Relaxed structures from a DFT study of CO on S's site in free-standing monolayer 2H-MoS2

They can include metastable forms and reference structures, such as a clean host or a free molecule. Learned potentials proposed many of the starting structures, and made any amorphous part.

A slab (CMo36OS71, charge -1, net moment 1 μB), relaxed in r2SCAN+rVV10:
109
Lattice="19.0338 0 0 -9.5169 16.4837 0 0 0 19" pbc="T T F"
S 0 1.823 7.445
S 3.198 1.816 7.49
S 6.351 1.829 7.539
S 9.518 1.829 7.549
S 12.685 1.829 7.539
S 15.838 1.817 7.49
S -1.582 4.595 7.5
S 1.582 4.598 7.498
S 4.76 4.577 7.531
S 7.932 4.577 7.547
S 11.103 4.577 7.547
S 14.275 4.577 7.532
S -3.171 7.33 7.54
S 0 7.333 7.535
S 3.172 7.331 7.539
S 6.344 7.328 7.548
S 12.691 7.327 7.549
S -1.585 10.075 7.55
S 1.586 10.075 7.55
S 7.931 10.076 7.55
S -6.341 12.82 7.542
S -3.168 12.817 7.549
S 3.169 12.817 7.548
S 6.342 12.82 7.542
S 9.517 12.824 7.538
S -7.921 15.561 7.5
S -4.747 15.561 7.532
S -1.582 15.564 7.547
S 1.582 15.564 7.547
S 4.747 15.56 7.531
S 7.922 15.561 7.498
S 9.518 7.327 7.552
S -4.756 10.074 7.551
S 4.758 10.074 7.551
S 11.104 10.075 7.55
S 0 12.818 7.552
Mo -0.003 0.025 9.026
Mo 1.585 2.72 9.008
Mo 17.451 2.716 9.01
Mo 3.173 0.009 9.067
Mo 15.861 0.009 9.065
Mo 4.747 2.741 9.08
Mo 7.929 2.745 9.101
Mo 11.106 2.745 9.101
Mo 14.288 2.74 9.08
Mo -3.163 5.486 9.077
Mo 0.001 5.487 9.071
Mo 3.165 5.486 9.077
Mo 6.341 5.491 9.097
Mo 9.518 5.493 9.104
Mo 12.694 5.491 9.098
Mo -4.754 8.239 9.103
Mo -1.583 8.239 9.098
Mo 1.585 8.239 9.098
Mo 4.755 8.24 9.102
Mo 7.93 8.243 9.105
Mo 11.105 8.243 9.106
Mo -6.344 10.993 9.104
Mo -3.17 10.989 9.107
Mo 0.001 10.988 9.107
Mo 3.171 10.989 9.106
Mo 6.345 10.994 9.104
Mo 9.517 10.997 9.101
Mo -4.757 13.738 9.097
Mo -1.585 13.735 9.106
Mo 1.586 13.735 9.106
Mo 4.758 13.738 9.097
Mo -7.93 13.751 9.083
Mo 7.931 13.752 9.084
Mo -3.171 16.482 9.095
Mo 0 16.481 9.104
Mo 3.172 16.481 9.095
C 0.008 1.937 10.356
S 3.122 1.832 10.62
S 6.328 1.831 10.648
S 12.707 1.831 10.648
S 15.913 1.83 10.622
S -1.571 4.523 10.609
S 1.573 4.524 10.609
S 4.742 4.568 10.639
S 14.293 4.568 10.64
S -3.163 7.308 10.65
S 0.001 7.304 10.645
S 3.164 7.308 10.649
S 9.518 12.844 10.644
S -7.953 15.615 10.614
S -4.772 15.578 10.641
S 4.773 15.578 10.641
S 7.952 15.616 10.615
S 9.517 1.831 10.658
S 7.925 4.576 10.656
S 11.11 4.576 10.657
S 6.34 7.321 10.656
S 9.517 7.326 10.66
S 12.695 7.321 10.657
S -4.758 10.072 10.66
S -1.585 10.066 10.661
S 1.586 10.066 10.66
S 4.759 10.072 10.659
S 7.932 10.08 10.658
S 11.103 10.08 10.659
S -6.352 12.836 10.651
S -3.175 12.823 10.66
S 0.001 12.82 10.662
S 3.176 12.823 10.659
S 6.353 12.836 10.651
S -1.59 15.569 10.658
S 1.591 15.569 10.658
O 0.004 1.821 11.555

A slab (CMo36OS71, charge -1, net moment 1 μB), relaxed in HSE06:
109
Lattice="18.902 0 0 -9.451 16.3696 0 0 0 19" pbc="T T F"
S 0 1.809 7.451
S 3.173 1.803 7.495
S 6.306 1.816 7.54
S 9.451 1.817 7.549
S 12.597 1.817 7.54
S 15.73 1.804 7.495
S 4.727 4.546 7.532
S 7.877 4.545 7.546
S 11.026 4.545 7.547
S 14.176 4.545 7.532
S -1.57 4.565 7.501
S 1.57 4.567 7.501
S -3.149 7.279 7.538
S 0 7.283 7.535
S 3.15 7.28 7.538
S 6.3 7.276 7.546
S 9.451 7.276 7.55
S 12.602 7.276 7.547
S -4.724 10.005 7.549
S -1.574 10.006 7.548
S 1.574 10.006 7.548
S 4.724 10.005 7.549
S 7.875 10.005 7.547
S 11.027 10.005 7.548
S -6.297 12.731 7.54
S -3.146 12.729 7.548
S 3.146 12.729 7.547
S 6.297 12.731 7.54
S 9.451 12.735 7.536
S -7.865 15.454 7.501
S -4.714 15.454 7.533
S -1.571 15.457 7.547
S 1.571 15.457 7.547
S 4.714 15.454 7.532
S 7.865 15.453 7.5
S 0 12.73 7.551
Mo -0.002 0.02 9.019
Mo 1.571 2.704 9.007
Mo 17.331 2.701 9.008
Mo 3.152 0.008 9.061
Mo 15.75 0.008 9.06
Mo 4.715 2.723 9.073
Mo 7.874 2.726 9.093
Mo 11.029 2.726 9.093
Mo 14.188 2.723 9.074
Mo -3.143 5.449 9.069
Mo 3.144 5.449 9.069
Mo 0.001 5.451 9.063
Mo 6.297 5.453 9.088
Mo 9.451 5.455 9.095
Mo 12.605 5.453 9.088
Mo -4.722 8.183 9.093
Mo -1.573 8.183 9.089
Mo 1.574 8.183 9.089
Mo 4.723 8.183 9.092
Mo 7.875 8.186 9.095
Mo 11.027 8.186 9.095
Mo -6.3 10.917 9.094
Mo -3.149 10.913 9.097
Mo 0 10.912 9.098
Mo 3.149 10.913 9.096
Mo 6.301 10.917 9.093
Mo 9.451 10.92 9.09
Mo -4.724 13.642 9.089
Mo -1.574 13.641 9.097
Mo 1.575 13.64 9.097
Mo 4.725 13.642 9.088
Mo -7.875 13.654 9.074
Mo 7.876 13.654 9.074
Mo -3.149 16.368 9.088
Mo 0 16.368 9.096
Mo 3.15 16.368 9.088
C 0.003 1.942 10.36
S 3.102 1.82 10.607
S 6.285 1.819 10.632
S 9.451 1.819 10.641
S 12.618 1.819 10.632
S 15.8 1.819 10.607
S -1.563 4.497 10.595
S 1.563 4.498 10.595
S 4.71 4.538 10.623
S 7.871 4.545 10.639
S 11.032 4.545 10.639
S 14.193 4.538 10.624
S -3.142 7.258 10.632
S 0 7.255 10.628
S 3.143 7.259 10.631
S 6.296 7.271 10.638
S 9.451 7.276 10.642
S 12.606 7.271 10.639
S -4.725 10.002 10.641
S -1.574 9.997 10.642
S 1.575 9.997 10.642
S 4.726 10.002 10.641
S 7.877 10.01 10.64
S 11.025 10.01 10.64
S -6.308 12.746 10.633
S -3.153 12.734 10.642
S 0 12.731 10.645
S 3.154 12.734 10.642
S 6.308 12.746 10.633
S 9.451 12.753 10.626
S -7.897 15.503 10.599
S -4.738 15.469 10.626
S -1.579 15.462 10.642
S 1.579 15.461 10.642
S 4.738 15.469 10.626
S 7.895 15.503 10.6
O 0.003 1.807 11.549

A slab (CMo36OS71, charge -2), relaxed in r2SCAN+rVV10:
109
Lattice="19.0338 0 0 -9.5169 16.4837 0 0 0 19" pbc="T T F"
S 0.001 1.831 7.435
S 3.197 1.813 7.504
S 15.839 1.814 7.505
S -1.582 4.608 7.504
S 1.583 4.607 7.505
S 0 7.343 7.55
S -7.903 15.556 7.505
S -4.743 15.559 7.55
S 7.903 15.556 7.505
S 6.35 1.825 7.56
S 9.518 1.827 7.574
S 12.685 1.825 7.56
S 4.755 4.576 7.551
S 7.93 4.575 7.571
S 11.104 4.575 7.571
S 14.28 4.576 7.551
S -3.169 7.333 7.56
S 3.17 7.333 7.56
S 6.342 7.327 7.571
S 9.517 7.326 7.575
S 12.693 7.327 7.571
S -4.754 10.075 7.574
S -1.584 10.08 7.572
S 1.585 10.08 7.572
S 4.755 10.075 7.574
S 7.929 10.075 7.571
S 11.106 10.075 7.571
S -6.336 12.819 7.56
S -3.165 12.818 7.572
S 0.001 12.82 7.576
S 3.166 12.818 7.572
S 6.338 12.819 7.56
S 9.517 12.825 7.552
S -1.58 15.563 7.572
S 1.581 15.563 7.572
S 4.744 15.559 7.55
Mo -0.001 0.023 9.01
Mo -1.565 2.736 9.009
Mo 1.567 2.734 9.009
Mo 3.172 0 9.079
Mo 15.863 0 9.08
Mo 4.744 2.736 9.094
Mo 7.927 2.742 9.125
Mo 11.108 2.742 9.125
Mo 14.291 2.736 9.095
Mo -3.155 5.486 9.094
Mo 0 5.494 9.079
Mo 3.156 5.486 9.094
Mo 6.337 5.489 9.118
Mo 9.517 5.491 9.127
Mo 12.698 5.49 9.119
Mo -4.751 8.24 9.125
Mo -1.582 8.244 9.118
Mo 1.583 8.244 9.118
Mo 4.752 8.24 9.124
Mo 7.929 8.243 9.127
Mo 11.106 8.243 9.127
Mo -6.342 10.995 9.125
Mo -3.169 10.991 9.13
Mo 0.001 10.99 9.131
Mo 3.17 10.99 9.13
Mo 6.343 10.995 9.125
Mo 9.517 10.998 9.118
Mo -4.754 13.738 9.118
Mo -1.584 13.735 9.131
Mo 1.585 13.735 9.131
Mo 4.755 13.738 9.118
Mo -7.928 13.755 9.094
Mo 7.93 13.755 9.095
Mo -3.171 16.479 9.118
Mo 0.001 16.48 9.13
Mo 3.172 16.479 9.118
C 0.001 1.831 10.351
S 3.104 1.836 10.625
S 15.932 1.837 10.624
S -1.556 4.516 10.625
S 1.556 4.515 10.624
S -7.97 15.626 10.624
S 7.97 15.625 10.625
S 6.321 1.829 10.669
S 9.518 1.831 10.682
S 12.714 1.829 10.67
S 4.732 4.563 10.655
S 7.922 4.575 10.678
S 11.113 4.575 10.678
S 14.302 4.563 10.655
S -3.158 7.306 10.669
S 0.001 7.303 10.66
S 3.159 7.306 10.669
S 6.337 7.319 10.677
S 9.517 7.326 10.681
S 12.697 7.32 10.678
S -4.757 10.073 10.682
S -1.584 10.067 10.684
S 1.585 10.067 10.684
S 4.758 10.073 10.681
S 7.933 10.083 10.678
S 11.102 10.083 10.678
S -6.354 12.842 10.669
S -3.176 12.824 10.684
S 0.001 12.82 10.688
S 3.177 12.824 10.684
S 6.355 12.842 10.669
S 9.518 12.851 10.655
S -4.778 15.579 10.661
S -1.591 15.569 10.684
S 1.592 15.569 10.684
S 4.779 15.579 10.661
O 0.001 1.832 11.565

A slab (CMo36OS71, charge -2, net moment 2 μB), relaxed in r2SCAN+rVV10:
109
Lattice="19.0338 0 0 -9.5169 16.4837 0 0 0 19" pbc="T T F"
S 0.001 1.823 7.445
S 3.195 1.816 7.491
S 6.35 1.829 7.54
S 12.685 1.829 7.54
S 15.84 1.816 7.491
S -1.582 4.594 7.5
S 1.583 4.594 7.5
S 4.759 4.577 7.533
S 7.931 4.577 7.55
S 11.104 4.576 7.55
S 14.276 4.577 7.533
S -3.17 7.328 7.541
S 0.001 7.332 7.535
S 3.171 7.329 7.541
S 12.69 7.326 7.55
S -6.342 12.82 7.543
S 6.343 12.82 7.543
S 9.517 12.826 7.54
S -7.922 15.561 7.5
S -4.748 15.562 7.533
S -1.583 15.564 7.549
S 1.584 15.564 7.549
S 4.749 15.562 7.534
S 7.923 15.561 7.501
S 9.518 1.83 7.551
S 6.345 7.326 7.55
S 9.518 7.327 7.554
S -4.757 10.075 7.553
S -1.586 10.074 7.551
S 1.587 10.074 7.551
S 4.758 10.075 7.553
S 7.93 10.074 7.552
S 11.105 10.074 7.552
S -3.168 12.816 7.55
S 0.001 12.819 7.553
S 3.169 12.817 7.55
Mo 0 0.027 9.027
Mo 1.582 2.716 9.009
Mo 17.453 2.716 9.01
Mo 3.172 0.01 9.065
Mo 6.345 0 9.094
Mo 9.518 -0.002 9.104
Mo 12.69 0 9.095
Mo 15.863 0.01 9.065
Mo 4.745 2.739 9.079
Mo 7.928 2.744 9.101
Mo 11.107 2.744 9.101
Mo 14.29 2.739 9.079
Mo -3.162 5.484 9.076
Mo 0.001 5.486 9.069
Mo 3.163 5.484 9.076
Mo 6.339 5.491 9.097
Mo 9.518 5.493 9.104
Mo 12.696 5.491 9.097
Mo -4.754 8.238 9.102
Mo -1.582 8.237 9.097
Mo 1.583 8.237 9.097
Mo 4.755 8.238 9.102
Mo 7.93 8.242 9.105
Mo 11.105 8.242 9.105
Mo -6.345 10.994 9.103
Mo -3.171 10.988 9.105
Mo 0.001 10.987 9.106
Mo 3.172 10.988 9.106
Mo 6.346 10.994 9.103
Mo 9.518 10.997 9.1
Mo -4.758 13.737 9.096
Mo -1.586 13.735 9.105
Mo 1.587 13.735 9.105
Mo 4.759 13.737 9.097
Mo -7.93 13.753 9.083
Mo 7.931 13.753 9.083
C 0 1.939 10.354
S 3.12 1.831 10.619
S 6.327 1.831 10.645
S 12.707 1.831 10.646
S 15.915 1.831 10.619
S -1.571 4.522 10.606
S 1.572 4.521 10.606
S 4.741 4.568 10.636
S 14.294 4.568 10.636
S -3.162 7.306 10.645
S 0.001 7.303 10.642
S 3.163 7.306 10.645
S -6.353 12.836 10.648
S 6.354 12.836 10.648
S 9.518 12.845 10.641
S -7.952 15.615 10.613
S -4.773 15.579 10.637
S 4.774 15.579 10.638
S 7.953 15.615 10.613
S 9.518 1.832 10.655
S 7.924 4.575 10.653
S 11.111 4.575 10.653
S 6.341 7.32 10.654
S 9.518 7.326 10.657
S 12.694 7.32 10.654
S -4.758 10.072 10.656
S -1.586 10.065 10.657
S 1.587 10.065 10.657
S 4.759 10.073 10.656
S 7.932 10.079 10.655
S 11.103 10.079 10.655
S -3.175 12.822 10.656
S 0.001 12.82 10.659
S 3.176 12.822 10.656
S -1.591 15.569 10.655
S 1.592 15.569 10.655
O 0.001 1.822 11.555

A slab (CMo36OS71, charge -2), relaxed in HSE06:
109
Lattice="18.902 0 0 -9.451 16.3696 0 0 0 19" pbc="T T F"
S 0.001 1.818 7.441
S 3.177 1.798 7.512
S 15.727 1.799 7.512
S -1.57 4.579 7.512
S 1.57 4.579 7.513
S -7.845 15.449 7.514
S 7.845 15.448 7.513
S 6.307 1.812 7.568
S 9.451 1.814 7.582
S 12.596 1.812 7.568
S 4.723 4.545 7.559
S 7.876 4.544 7.579
S 11.026 4.544 7.579
S 14.179 4.545 7.559
S -3.148 7.283 7.568
S 0 7.293 7.559
S 3.148 7.283 7.568
S 6.298 7.277 7.579
S 9.451 7.275 7.583
S 12.604 7.277 7.579
S -4.722 10.006 7.582
S -1.574 10.011 7.581
S 1.574 10.011 7.581
S 4.722 10.006 7.583
S 7.873 10.006 7.58
S 11.029 10.006 7.58
S -6.292 12.73 7.569
S -3.143 12.729 7.581
S 0 12.732 7.586
S 3.144 12.729 7.581
S 6.293 12.73 7.569
S 9.451 12.736 7.56
S -4.71 15.451 7.559
S -1.569 15.455 7.581
S 1.57 15.455 7.581
S 4.71 15.451 7.559
Mo 0 0.022 9.009
Mo -1.556 2.718 9.007
Mo 1.558 2.716 9.009
Mo 3.152 0 9.08
Mo 15.751 0 9.08
Mo 4.712 2.719 9.094
Mo 7.872 2.724 9.124
Mo 11.03 2.724 9.124
Mo 14.19 2.719 9.093
Mo -3.136 5.449 9.093
Mo 3.136 5.449 9.094
Mo -0.001 5.457 9.08
Mo 6.293 5.452 9.118
Mo 9.451 5.454 9.127
Mo 12.608 5.452 9.118
Mo -4.72 8.183 9.124
Mo -1.572 8.187 9.118
Mo 1.572 8.187 9.118
Mo 4.72 8.183 9.125
Mo 7.874 8.186 9.127
Mo 11.028 8.186 9.127
Mo -6.299 10.918 9.125
Mo -3.147 10.914 9.13
Mo 0 10.914 9.132
Mo 3.148 10.914 9.131
Mo 6.299 10.918 9.125
Mo 9.451 10.922 9.119
Mo -4.721 13.643 9.118
Mo -1.574 13.64 9.132
Mo 1.574 13.64 9.132
Mo 4.722 13.643 9.118
Mo -7.874 13.658 9.094
Mo 7.875 13.658 9.095
Mo -3.149 16.365 9.118
Mo 0 16.366 9.13
Mo 3.15 16.365 9.118
C 0.004 1.818 10.351
S 3.083 1.825 10.616
S 15.82 1.826 10.614
S -1.547 4.485 10.614
S 1.546 4.485 10.615
S 4.7 4.532 10.647
S 14.202 4.532 10.646
S 9.451 12.762 10.647
S -7.915 15.517 10.615
S 7.915 15.516 10.616
S 6.277 1.818 10.66
S 9.452 1.819 10.673
S 12.626 1.818 10.66
S 7.867 4.544 10.669
S 11.035 4.544 10.669
S -3.138 7.254 10.66
S 0 7.253 10.652
S 3.138 7.255 10.66
S 6.293 7.269 10.669
S 9.451 7.275 10.673
S 12.609 7.269 10.669
S -4.725 10.003 10.673
S -1.574 9.997 10.676
S 1.574 9.997 10.676
S 4.726 10.003 10.673
S 7.877 10.013 10.67
S 11.025 10.013 10.669
S -3.155 12.735 10.676
S 0 12.732 10.68
S 3.155 12.735 10.676
S -6.312 12.753 10.661
S 6.312 12.753 10.661
S -4.744 15.471 10.653
S -1.58 15.462 10.676
S 1.581 15.462 10.676
S 4.745 15.471 10.653
O 0 1.82 11.559

A slab (CMo36OS71, charge +2), relaxed in HSE06:
109
Lattice="18.902 0 0 -9.451 16.3696 0 0 0 19" pbc="T T F"
S 0.001 1.83 7.349
S 3.155 1.848 7.299
S 6.304 1.828 7.316
S 9.453 1.826 7.311
S 12.602 1.828 7.316
S 15.751 1.848 7.3
S -1.606 4.529 7.283
S 1.609 4.53 7.282
S 4.737 4.552 7.313
S 7.881 4.553 7.309
S 11.025 4.553 7.309
S 14.169 4.552 7.313
S -3.157 7.274 7.303
S 0.002 7.256 7.303
S 3.16 7.274 7.303
S 6.307 7.28 7.306
S 9.453 7.281 7.307
S 12.598 7.28 7.306
S -4.728 10.007 7.308
S -1.576 10.001 7.302
S 1.579 10.001 7.302
S 4.731 10.007 7.307
S 7.881 10.01 7.309
S 11.024 10.01 7.31
S -6.302 12.739 7.32
S -3.153 12.737 7.309
S 0.002 12.736 7.306
S 3.156 12.737 7.308
S 6.305 12.738 7.319
S 9.453 12.747 7.329
S -4.734 15.474 7.328
S -1.577 15.468 7.311
S 1.58 15.468 7.311
S 4.737 15.474 7.327
S -7.897 15.486 7.361
S 7.9 15.485 7.36
Mo 1.603 2.74 8.834
Mo 17.303 2.74 8.835
Mo 0.002 5.41 8.834
Mo -1.576 8.176 8.848
Mo 1.58 8.176 8.848
Mo 0.002 10.909 8.85
Mo 3.131 0.016 8.876
Mo 6.304 0.011 8.866
Mo 9.453 0.006 8.859
Mo 12.601 0.011 8.866
Mo 15.774 0.015 8.876
Mo 4.731 2.738 8.871
Mo 7.879 2.737 8.862
Mo 11.026 2.737 8.862
Mo 14.175 2.738 8.871
Mo -3.153 5.459 8.859
Mo 3.157 5.459 8.859
Mo 6.308 5.465 8.859
Mo 9.453 5.464 8.858
Mo 12.597 5.465 8.859
Mo -4.727 8.187 8.855
Mo 4.73 8.186 8.855
Mo 7.879 8.19 8.857
Mo 11.026 8.19 8.858
Mo -6.302 10.915 8.861
Mo -3.149 10.914 8.854
Mo 3.152 10.914 8.853
Mo 6.305 10.915 8.86
Mo 9.453 10.917 8.865
Mo -7.867 13.645 8.882
Mo -4.724 13.645 8.865
Mo -1.576 13.645 8.856
Mo 1.579 13.645 8.856
Mo 4.728 13.645 8.865
Mo 7.87 13.644 8.881
Mo 0.001 0.07 8.96
S 3.145 1.838 10.406
S 6.312 1.826 10.414
S 9.453 1.824 10.41
S 12.593 1.826 10.414
S 15.76 1.838 10.407
S -1.567 4.526 10.383
S 1.57 4.525 10.382
S 4.738 4.563 10.411
S 7.882 4.556 10.41
S 11.024 4.556 10.41
S 14.168 4.563 10.411
S 0.002 7.247 10.385
S -3.149 7.282 10.403
S 3.152 7.282 10.403
S 6.305 7.283 10.408
S 9.453 7.281 10.407
S 12.6 7.283 10.408
S -4.722 10.004 10.405
S -1.571 9.997 10.398
S 1.574 9.997 10.398
S 4.725 10.004 10.405
S 7.877 10.003 10.411
S 11.028 10.003 10.411
S -6.286 12.723 10.419
S -3.144 12.731 10.407
S 0.002 12.729 10.4
S 3.148 12.731 10.407
S 6.289 12.722 10.418
S 9.452 12.721 10.426
S -4.721 15.471 10.414
S -1.571 15.462 10.408
S 1.574 15.461 10.408
S 4.723 15.47 10.414
S -7.83 15.43 10.451
S 7.834 15.429 10.45
C -0.001 1.239 10.668
O -0.004 1.67 11.718

A slab (CMo36OS71, charge +1, net moment 1 μB), relaxed in HSE06:
109
Lattice="18.902 0 0 -9.451 16.3696 0 0 0 19" pbc="T T F"
S -0.015 1.82 7.43
S 3.141 1.812 7.427
S 6.295 1.819 7.426
S 9.447 1.821 7.423
S 12.598 1.826 7.422
S 15.749 1.849 7.401
S -1.598 4.527 7.414
S 1.575 4.539 7.423
S 4.721 4.547 7.425
S 7.873 4.549 7.423
S 11.022 4.55 7.425
S 14.17 4.551 7.428
S -3.157 7.271 7.429
S -0.005 7.263 7.43
S 3.149 7.274 7.424
S 6.299 7.275 7.422
S 9.448 7.276 7.424
S 12.596 7.276 7.427
S -4.73 10.002 7.428
S -1.58 9.997 7.426
S 1.572 9.999 7.422
S 4.725 10.002 7.421
S 7.874 10.002 7.422
S 11.023 10.003 7.425
S -6.305 12.731 7.426
S -3.156 12.73 7.427
S -0.004 12.73 7.423
S 3.15 12.731 7.418
S 6.302 12.73 7.418
S 9.45 12.73 7.424
S -7.882 15.46 7.415
S -4.732 15.459 7.431
S -1.58 15.46 7.424
S 1.574 15.462 7.42
S 4.732 15.466 7.418
S 7.888 15.452 7.395
Mo 9.428 16.366 8.947
Mo 3.141 0.007 8.973
Mo 6.296 0 8.975
Mo 9.449 0.001 8.97
Mo 12.604 0.005 8.966
Mo 15.778 0.015 8.953
Mo 1.553 2.724 8.988
Mo 4.72 2.73 8.975
Mo 7.872 2.73 8.972
Mo 11.022 2.731 8.972
Mo 14.174 2.731 8.975
Mo 17.307 2.721 8.952
Mo 0.004 5.428 8.97
Mo 3.145 5.454 8.974
Mo 6.297 5.458 8.971
Mo 9.446 5.458 8.973
Mo 12.595 5.458 8.976
Mo 15.746 5.453 8.98
Mo -1.58 8.177 8.975
Mo 1.573 8.18 8.971
Mo 4.724 8.184 8.971
Mo 7.873 8.185 8.972
Mo 11.021 8.185 8.975
Mo 14.171 8.183 8.977
Mo -3.154 10.91 8.975
Mo -0.002 10.909 8.971
Mo 3.149 10.912 8.968
Mo 6.3 10.914 8.969
Mo 9.446 10.912 8.972
Mo 12.597 10.913 8.975
Mo -4.732 13.64 8.976
Mo -1.578 13.641 8.972
Mo 1.576 13.642 8.967
Mo 4.729 13.643 8.963
Mo 7.875 13.648 8.969
Mo 11.021 13.641 8.972
S 3.161 1.819 10.53
S 6.299 1.82 10.521
S 9.447 1.819 10.519
S 12.596 1.817 10.518
S 15.764 1.813 10.504
C 0.336 1.868 10.496
S -1.575 4.523 10.505
S 7.872 4.548 10.52
S 11.019 4.547 10.523
S 14.166 4.548 10.527
S 1.576 4.55 10.531
S 4.726 4.55 10.522
S -3.155 7.276 10.526
S -0.003 7.26 10.516
S 3.149 7.277 10.52
S 6.298 7.276 10.52
S 9.446 7.276 10.522
S 12.595 7.277 10.525
S -4.73 10.004 10.524
S -1.576 10 10.521
S 1.574 10.001 10.518
S 4.724 10.005 10.517
S 7.871 10.004 10.52
S 11.02 10.004 10.523
S -6.307 12.732 10.524
S -3.152 12.731 10.522
S 0.001 12.731 10.516
S 3.153 12.735 10.513
S 6.299 12.735 10.515
S 9.445 12.731 10.519
S -7.897 15.465 10.51
S -4.733 15.461 10.522
S -1.576 15.46 10.52
S 1.579 15.461 10.514
S 4.741 15.47 10.503
S 7.881 15.478 10.515
O 0.02 1.811 11.605

A slab (CMo36OS71, charge +1, net moment 1 μB), relaxed in HSE06:
109
Lattice="18.902 0 0 -9.451 16.3696 0 0 0 19" pbc="T T F"
S -1.6 4.536 7.342
S 1.602 4.534 7.344
S 0.001 1.819 7.394
S 3.142 1.832 7.378
S 6.3 1.821 7.389
S 9.451 1.82 7.389
S 12.603 1.82 7.388
S 15.759 1.829 7.376
S 4.73 4.544 7.385
S 7.877 4.545 7.387
S 11.025 4.545 7.386
S 14.173 4.544 7.384
S -3.156 7.271 7.375
S 0.001 7.266 7.368
S 3.157 7.27 7.376
S 6.304 7.273 7.381
S 9.451 7.272 7.383
S 12.599 7.273 7.381
S -4.727 10.002 7.38
S -1.577 10.003 7.374
S 1.578 10.002 7.374
S 4.728 10.002 7.38
S 7.877 10.001 7.382
S 11.025 10.001 7.381
S -6.302 12.732 7.387
S -3.153 12.735 7.383
S 0 12.735 7.382
S 3.153 12.734 7.383
S 6.303 12.732 7.387
S 9.451 12.733 7.388
S -7.881 15.467 7.401
S -4.732 15.467 7.395
S -1.578 15.464 7.388
S 1.578 15.464 7.388
S 4.732 15.466 7.395
S 7.88 15.469 7.401
Mo 3.131 0.003 8.939
Mo 6.298 0.005 8.939
Mo 9.451 0.001 8.936
Mo 12.604 0.004 8.938
Mo 15.769 0.002 8.939
Mo 4.723 2.731 8.936
Mo 7.875 2.729 8.937
Mo 11.028 2.729 8.937
Mo 14.179 2.731 8.934
Mo -1.559 2.767 8.895
Mo 1.559 2.765 8.898
Mo 0 5.421 8.899
Mo -3.145 5.451 8.927
Mo 3.147 5.451 8.929
Mo 6.302 5.457 8.933
Mo 9.451 5.456 8.934
Mo 12.601 5.457 8.932
Mo -1.577 8.177 8.917
Mo 1.578 8.177 8.918
Mo 4.727 8.181 8.928
Mo 7.877 8.183 8.931
Mo 11.026 8.183 8.93
Mo 14.176 8.181 8.927
Mo -3.15 10.911 8.926
Mo 0 10.908 8.923
Mo 3.151 10.911 8.927
Mo 6.302 10.91 8.93
Mo 9.452 10.91 8.932
Mo 12.601 10.909 8.93
Mo -4.727 13.641 8.935
Mo -1.577 13.641 8.931
Mo 1.577 13.641 8.932
Mo 4.727 13.641 8.935
Mo 7.877 13.638 8.94
Mo 11.026 13.638 8.94
Mo 0.002 0.019 8.98
S 3.119 1.84 10.462
S 6.299 1.821 10.487
S 9.452 1.819 10.485
S 12.605 1.822 10.486
S 15.783 1.841 10.461
S -1.552 4.533 10.467
S 1.552 4.534 10.466
S 7.876 4.549 10.484
S 11.027 4.549 10.483
S 4.726 4.551 10.481
S 14.178 4.551 10.479
S -3.146 7.273 10.471
S 0 7.251 10.453
S 3.146 7.274 10.472
S 6.301 7.276 10.48
S 9.452 7.275 10.481
S 12.603 7.276 10.479
S -4.723 9.999 10.475
S -1.573 9.995 10.469
S 1.573 9.995 10.469
S 4.724 10 10.476
S 7.876 10 10.48
S 11.027 9.999 10.479
S -6.296 12.723 10.482
S -3.149 12.728 10.479
S 0 12.726 10.475
S 3.15 12.728 10.479
S 6.297 12.723 10.483
S 9.452 12.72 10.486
S -7.856 15.435 10.502
S 7.856 15.435 10.502
S -4.73 15.465 10.483
S -1.576 15.458 10.483
S 1.576 15.459 10.483
S 4.73 15.464 10.484
C -0.01 1.362 10.57
O -0.003 1.721 11.658
